Relaxed structures from a DFT study of an N dangling bond (backed by three Ga) near the interface of SiO2 on GaN(1-100)

They can include metastable forms and reference structures, such as a clean host or a free molecule. Learned potentials proposed many of the starting structures, and made any amorphous part.

A periodic cell (Ga160H7N160O140Si70, charge -1), relaxed in HSE06:
537
Lattice="12.7344 10.3688 0 -12.7344 10.3688 0 -0.7418 0.9081 25.2844" pbc="T T T"
N -1.849 4.7 0.423
N -1.84 15.068 0.424
Ga -1.816 2.732 0.599
N 4.58 4.83 0.642
Ga 1.395 8.013 0.594
N 10.851 9.883 0.65
N -11.27 10.013 0.616
N 1.458 10.038 0.6
Ga -1.83 13.091 0.603
N 4.574 15.197 0.638
Ga 1.393 18.406 0.614
Ga 1.407 2.881 0.673
N -5.019 4.606 0.706
N 1.397 4.734 0.748
Ga -1.794 7.923 0.663
Ga -4.993 8.011 0.707
Ga 7.734 8.011 0.706
N -1.885 9.885 0.654
Ga 1.405 13.159 0.706
N -5.019 14.975 0.707
N 1.396 15.111 0.686
Ga -1.803 18.303 0.663
Ga 4.542 8.039 0.808
Ga -8.184 8.05 0.812
N -8.112 10 0.837
N 4.622 10.004 0.836
Ga -8.155 13.246 0.807
Ga 4.594 13.239 0.813
N -5.038 9.981 0.913
N 7.697 9.982 0.913
Ga -5.007 13.061 0.944
Ga 7.735 13.061 0.946
Ga -0.179 5.402 1.441
Ga -0.208 0.247 1.498
Ga -3.378 5.356 1.548
Ga -0.212 10.595 1.5
Ga -3.4 15.727 1.55
Ga -0.253 15.788 1.479
N -0.229 2.175 1.575
Ga 2.901 5.449 1.564
N -3.393 7.308 1.635
N -0.184 7.379 1.592
N -0.226 12.551 1.583
Ga 2.971 15.841 1.603
N -3.392 17.675 1.634
N -0.186 17.737 1.596
Ga -6.559 5.418 1.656
Ga 6.156 5.418 1.657
N -6.576 7.361 1.694
N 2.92 7.418 1.674
N 6.16 7.364 1.693
Ga -3.388 10.576 1.726
Ga 2.98 10.636 1.692
Ga 9.35 10.581 1.725
Ga -9.751 10.654 1.696
N -3.332 12.521 1.73
N 9.403 12.522 1.729
N -9.746 12.583 1.687
N 2.984 12.593 1.695
N 2.921 17.779 1.68
Ga -6.591 10.634 1.841
Ga 6.145 10.629 1.841
N -6.62 12.57 1.837
N 6.114 12.569 1.84
Ga -0.22 2.837 3.399
N -3.392 4.772 3.426
N -0.251 4.79 3.387
Ga -0.201 7.993 3.419
N -0.208 9.967 3.382
Ga -0.225 13.184 3.42
N -3.384 15.139 3.424
N -0.23 15.148 3.358
N 2.972 15.171 3.443
Ga -0.202 18.374 3.427
N -0.206 20.333 3.38
Ga -3.358 2.82 3.521
Ga 2.964 2.865 3.489
N 2.991 4.813 3.467
Ga -9.794 8.022 3.505
Ga -6.577 7.995 3.527
Ga -3.383 7.966 3.468
Ga 2.94 8.009 3.495
Ga 6.157 7.993 3.526
Ga 9.351 7.968 3.469
N -3.385 9.926 3.53
N 9.354 9.925 3.528
N -9.769 9.974 3.506
N 2.966 9.976 3.504
Ga -3.365 13.186 3.523
Ga 2.968 13.214 3.51
N -6.576 15.168 3.503
N 6.151 15.165 3.5
N -6.587 9.944 3.615
N 6.15 9.945 3.616
Ga -6.589 13.219 3.607
Ga 6.151 13.215 3.611
Ga 1.352 5.414 4.328
Ga -1.789 15.784 4.348
Ga 1.352 15.792 4.342
N -1.771 2.178 4.413
N 1.357 2.204 4.378
Ga -4.965 5.418 4.391
Ga -1.79 5.417 4.353
Ga 4.547 5.439 4.406
N -8.196 7.382 4.429
N -4.974 7.363 4.426
N -1.781 7.371 4.395
N 1.356 7.375 4.416
N 4.543 7.388 4.431
N 7.765 7.363 4.425
Ga -11.382 10.622 4.367
Ga -1.771 10.585 4.38
Ga 1.352 10.608 4.371
Ga 10.967 10.594 4.378
N -1.775 12.545 4.415
N 1.356 12.568 4.385
Ga -4.965 15.787 4.391
Ga 4.548 15.806 4.403
N -1.776 17.733 4.393
N 1.356 17.742 4.417
Ga -8.198 10.617 4.456
Ga -4.966 10.593 4.453
Ga 4.538 10.608 4.457
Ga 7.772 10.593 4.452
N -8.198 12.568 4.461
N -4.96 12.553 4.452
N 4.539 12.565 4.464
N 7.776 12.553 4.452
Ga -1.792 2.83 6.231
Ga 1.363 2.837 6.208
N -4.975 4.784 6.237
N -1.805 4.785 6.215
N 1.364 4.791 6.201
Ga -1.779 8.005 6.232
Ga 1.37 8.01 6.244
N -11.367 9.972 6.214
N -1.785 9.961 6.228
N 1.368 9.97 6.217
N 10.952 9.96 6.224
Ga -1.794 13.194 6.236
Ga 1.362 13.2 6.218
N -4.969 15.152 6.238
N -1.796 15.151 6.204
N 1.364 15.156 6.197
N 4.558 15.161 6.244
Ga -1.778 18.376 6.231
Ga 1.37 18.386 6.248
N 4.566 4.795 6.253
Ga -8.189 8.016 6.266
Ga -4.977 8.007 6.258
Ga 4.546 8.014 6.265
Ga 7.759 8.007 6.257
N -8.189 9.965 6.276
N -4.976 9.959 6.279
N 4.546 9.966 6.278
N 7.761 9.959 6.279
Ga -8.183 13.211 6.269
Ga -4.969 13.198 6.27
Ga 4.553 13.206 6.274
Ga 7.769 13.198 6.27
Ga -0.216 5.423 7.143
Ga 2.951 5.429 7.134
N -9.785 12.563 7.146
N 2.95 12.562 7.149
Ga -0.216 15.793 7.146
Ga 2.95 15.799 7.137
N -0.214 2.191 7.155
Ga -3.38 5.419 7.156
N -6.588 7.376 7.169
N -3.371 7.372 7.16
N -0.2 7.377 7.205
N 2.953 7.383 7.203
N 6.15 7.377 7.17
Ga -9.788 10.61 7.158
Ga -6.585 10.606 7.159
Ga -3.372 10.602 7.155
Ga -0.206 10.601 7.155
Ga 2.947 10.605 7.16
Ga 6.152 10.605 7.159
Ga 9.366 10.604 7.154
N -6.572 12.563 7.166
N -3.378 12.559 7.185
N -0.215 12.558 7.158
N 6.163 12.563 7.167
N 9.358 12.559 7.184
Ga -6.567 15.794 7.153
Ga -3.376 15.787 7.153
Ga 6.164 15.794 7.15
N -3.367 17.74 7.158
N -0.199 17.745 7.204
N 2.951 17.751 7.203
Ga -0.206 20.974 7.152
Ga -0.223 2.836 8.975
N -3.384 4.783 9.002
N -0.221 4.793 8.993
N 2.955 4.794 8.974
Ga -6.592 8.015 9.003
Ga -3.364 8.015 8.985
Ga 6.144 8.014 9.002
N -9.78 9.969 8.99
N -6.59 9.965 8.984
N -3.381 9.971 8.991
N -0.205 9.964 8.991
N 2.956 9.969 8.992
N 6.146 9.965 8.985
N 9.355 9.971 8.989
Ga -9.775 13.205 8.963
Ga -6.569 13.208 8.989
Ga -3.391 13.201 9.019
Ga -0.224 13.203 8.979
Ga 2.96 13.203 8.967
Ga 6.166 13.208 8.991
Ga 9.344 13.202 9.018
N -6.561 15.162 8.997
N -3.379 15.152 8.999
N -0.22 15.16 8.992
N 2.953 15.162 8.973
N 6.169 15.161 8.994
Ga -3.363 18.384 8.984
N -0.205 20.333 8.989
Ga -0.181 8.014 9.051
Ga 2.956 8.022 9.052
Ga -0.18 18.384 9.052
Ga 2.955 18.393 9.054
N -1.799 2.2 9.939
N 1.369 2.178 9.86
Ga -4.967 5.405 9.934
Ga -1.804 5.412 9.947
Ga 4.558 5.439 9.871
Ga 1.37 5.453 9.904
N -4.971 7.359 9.86
N 7.767 7.359 9.86
Ga -11.356 10.581 9.931
Ga -8.185 10.593 9.902
Ga -4.997 10.623 9.87
Ga -1.788 10.607 9.905
Ga 1.378 10.58 9.932
Ga 4.551 10.592 9.903
Ga 7.739 10.623 9.869
Ga 10.947 10.609 9.904
N 1.368 12.546 9.861
N -8.169 12.554 9.865
N -1.8 12.568 9.94
N 4.566 12.554 9.866
Ga -4.964 15.774 9.934
Ga -1.804 15.78 9.949
Ga 1.37 15.822 9.906
Ga 4.557 15.808 9.872
N -8.186 7.389 9.979
N -1.782 7.367 9.95
N 4.551 7.39 9.978
N -4.994 12.58 9.951
N 7.741 12.58 9.951
N -1.78 17.735 9.95
N 1.4 7.399 10.078
N 1.4 17.767 10.078
Ga 1.376 2.872 11.633
Ga -4.962 8.035 11.641
Ga 7.774 8.035 11.641
Ga 1.376 13.239 11.636
N 1.362 4.834 11.715
N 4.562 4.803 11.676
N -8.203 9.958 11.724
N -5.014 9.98 11.67
N -1.786 9.954 11.722
N 4.533 9.959 11.724
N 7.723 9.979 11.669
N 10.949 9.954 11.721
Ga -8.181 13.215 11.661
Ga 4.554 13.214 11.663
N 1.361 15.202 11.717
N 4.561 15.171 11.676
Ga -1.793 2.849 11.772
N -4.947 4.776 11.798
N -1.828 4.797 11.802
Ga -8.159 8.024 11.841
Ga -1.777 8.006 11.769
Ga 4.577 8.024 11.838
N -11.35 9.932 11.756
N 1.384 9.932 11.756
Ga -5.02 13.202 11.81
Ga -1.793 13.217 11.774
Ga 7.715 13.202 11.81
N -4.945 15.145 11.798
N -1.828 15.165 11.804
Ga -1.776 18.374 11.769
Ga 1.41 8.012 12.007
Ga 1.41 18.382 12.009
N -9.785 12.596 12.514
N 2.95 12.596 12.515
N -0.164 2.148 12.61
Ga 2.985 5.41 12.649
N -6.484 7.333 12.606
N 6.252 7.333 12.604
N -3.414 7.424 12.644
Ga -3.41 10.582 12.585
Ga 9.326 10.582 12.585
N -3.396 12.515 12.637
N -0.164 12.516 12.612
N 9.339 12.515 12.636
Ga -6.587 15.744 12.647
Ga 6.146 15.745 12.648
N -3.413 17.791 12.646
Ga -0.213 5.37 12.745
Ga -6.601 10.545 12.659
Ga -0.202 10.546 12.687
Ga 6.135 10.545 12.659
Ga -9.774 10.615 12.711
Ga 2.96 10.615 12.711
N -6.643 12.509 12.721
N 6.093 12.508 12.722
Ga -0.213 15.737 12.747
Ga 2.985 15.778 12.652
Ga -0.202 20.916 12.686
Ga -3.391 5.443 12.807
Ga -3.391 15.81 12.811
N -0.242 7.325 12.904
N -0.242 17.692 12.904
N 3.104 7.369 13.095
N 3.103 17.736 13.102
H -3.368 12.785 13.62
H 9.369 12.786 13.619
O 2.884 4.444 14.149
Si 0.04 2.764 14.238
O -0.181 4.342 14.246
Si -6.361 7.966 14.248
Si 6.375 7.966 14.247
Si -3.518 8.183 14.248
O -6.639 9.535 14.18
O 6.1 9.535 14.18
O -3.576 9.775 14.182
O 9.162 9.774 14.182
H -9.849 10.281 14.194
H 2.881 10.285 14.194
Si 0.04 13.13 14.241
Si -9.841 13.229 14.155
Si 2.894 13.229 14.156
O -0.183 14.709 14.248
O -6.748 14.774 14.176
O 2.885 14.812 14.151
O 5.982 14.775 14.175
Si -3.517 18.551 14.248
O -0.228 9.615 14.261
Si -6.981 13.206 14.324
Si 5.754 13.206 14.325
O -0.23 19.984 14.261
Si -0.586 8.079 14.507
Si -0.586 18.448 14.507
O -3.262 5.057 14.588
O -3.273 15.415 14.592
O 1.508 2.3 14.775
O -8.464 12.72 14.812
O 1.509 12.669 14.778
O 4.271 12.718 14.812
O -7.521 7.078 14.939
O 5.213 7.079 14.935
Si 3.637 7.485 14.871
O -4.905 7.605 14.883
O 7.83 7.604 14.883
O -2.13 7.762 14.931
Si 3.637 17.85 14.881
O -2.129 18.127 14.932
O -1.084 1.939 15.051
O -1.078 12.301 15.057
O -6.075 12.528 15.44
O 6.662 12.533 15.443
O -9.042 8.913 15.681
O 3.694 8.918 15.668
O 2.847 6.456 15.824
O 0.157 7.391 15.754
O 2.853 16.817 15.837
O 0.16 17.761 15.753
Si -3.373 4.732 16.157
Si -3.375 15.088 16.162
O -4.835 4.157 16.49
O -4.833 14.509 16.507
Si -1.369 2.314 16.592
O -2.351 3.561 16.592
Si -1.365 12.673 16.598
O -2.343 13.923 16.593
Si -5.471 13.081 16.825
Si 7.264 13.102 16.824
O -4.491 11.862 17.141
O 8.239 11.885 17.159
O 0.03 2.731 17.263
O -3.13 5.889 17.256
Si -8.837 9.159 17.287
Si 3.901 9.164 17.274
O 0.033 13.085 17.276
O -3.13 16.248 17.258
Si 0.098 7.59 17.373
O -1.965 11.412 17.402
O 10.767 11.421 17.394
Si 0.096 17.958 17.372
Si 2.789 6.418 17.454
Si 2.783 16.782 17.467
O 0.399 9.165 17.582
O -9.939 10.29 17.648
O 2.794 10.289 17.634
O 0.404 19.531 17.582
O 1.252 6.592 17.917
O 3.643 7.705 17.942
O 1.243 16.955 17.921
O -9.107 7.704 17.959
O -7.453 9.624 18.01
O 5.288 9.634 17.987
O 3.419 5.096 18.124
O -6.438 13.336 18.074
O 6.297 13.38 18.068
O 3.41 15.463 18.148
O -1.248 7.286 18.186
Si -3.375 11.471 18.196
Si 9.363 11.471 18.196
O -1.254 17.66 18.18
Si -11.291 9.988 18.485
Si 1.449 9.981 18.481
Si -2.618 6.555 18.63
Si -2.619 16.923 18.627
Si 0.441 2.51 18.807
O 9.033 10.044 18.789
O -3.712 10.059 18.819
Si 0.439 12.866 18.822
O 1.665 3.456 19.101
O -3.787 7.545 19.131
O -11.92 11.337 19.055
O 0.827 11.328 19.071
O 1.651 13.827 19.126
O -3.792 17.906 19.131
Si 3.106 4.057 19.336
O -3.311 12.646 19.307
O 9.433 12.618 19.333
Si 3.105 14.402 19.343
O -8.564 13.229 19.421
O 4.159 13.194 19.386
Si -6.986 12.949 19.533
Si 5.745 12.956 19.516
Si -7.109 9.859 19.605
Si 5.637 9.875 19.58
O 1.867 8.986 19.656
O 1.844 19.38 19.68
O -0.767 2.947 19.76
Si -4.18 8.924 19.847
Si 8.559 8.926 19.833
O -6.704 11.401 19.835
O 6.067 11.413 19.798
O -0.773 13.302 19.771
O -2.307 5.623 19.938
O -2.301 16 19.941
O -5.795 9 20.047
O 6.944 9.008 20.032
Si -2.12 2.406 20.433
Si -2.144 12.785 20.424
O -8.424 9.575 20.526
O 4.318 9.619 20.498
O -6.307 13.787 20.745
O 6.389 13.798 20.743
O 3.09 4.756 20.777
Si -9.817 8.784 20.845
Si 2.935 8.819 20.839
O 3.13 15.065 20.803
O 3.327 17.615 20.919
O 3.372 7.296 20.972
O -1.885 11.301 20.957
O 10.913 11.292 20.961
O -4.567 5.329 21.157
O 5.477 5.802 21.217
O -3.314 9.11 21.217
O 9.429 9.123 21.199
O -4.568 15.721 21.16
O 5.483 16.195 21.231
Si -2.964 5.093 21.332
Si -2.97 15.473 21.33
O -2.628 3.513 21.481
Si 3.885 5.91 21.541
O -2.644 13.892 21.477
Si 3.887 16.265 21.534
Si -6.034 15.161 21.55
Si 6.696 15.163 21.551
O -0.667 9.042 21.747
Si -2.028 9.931 21.795
O -0.677 19.361 21.786
Si -2.015 20.293 21.796
O -10.678 9.151 22.147
O 2.063 9.241 22.113
O -2.391 5.772 22.712
O -2.388 16.144 22.716
Si 0.584 9.363 22.767
Si 0.581 19.656 22.805
O 3.501 5.774 23.111
O -12.419 10.866 23.139
O 0.313 10.952 23.083
O 3.487 16.165 23.109
O -6.02 15.049 23.171
O 6.707 15.047 23.171
O -2.206 10.432 23.312
O 10.516 10.431 23.306
O -4.522 11.034 23.839
O 8.205 11.036 23.837
O -7.306 11.064 23.9
O 5.423 11.067 23.9
O -10.106 11.253 23.863
O 2.623 11.267 23.865
O -4.46 6.598 23.952
O -4.464 16.971 23.96
Si -2.85 6.459 24.119
O -7.103 6.807 24.139
O 5.624 6.807 24.14
O 0.548 8.524 24.123
Si -2.86 16.834 24.117
O 0.554 18.786 24.16
Si -5.827 5.85 24.262
Si -2.991 11.398 24.3
Si 9.737 11.402 24.296
Si -11.639 11.654 24.286
Si 1.091 11.676 24.27
Si -5.838 16.222 24.264
O -2.666 2.595 24.374
O 0.781 2.833 24.396
Si 4.028 6.605 24.383
O -2.31 7.928 24.375
O -2.648 12.961 24.376
O 0.798 13.241 24.381
Si 4.043 16.982 24.378
O -2.297 18.29 24.384
O -9.253 8.09 24.531
O 3.486 8.093 24.519
H -5.703 8.723 24.477
H 7.04 8.724 24.477
Si -8.704 11.662 24.515
Si 4.028 11.664 24.517
Si -5.874 11.531 24.556
Si 6.856 11.532 24.556
O -8.644 13.252 24.558
O 4.078 13.258 24.557
O -5.775 13.102 24.667
O 6.942 13.104 24.67
H 0.686 16.351 25.004
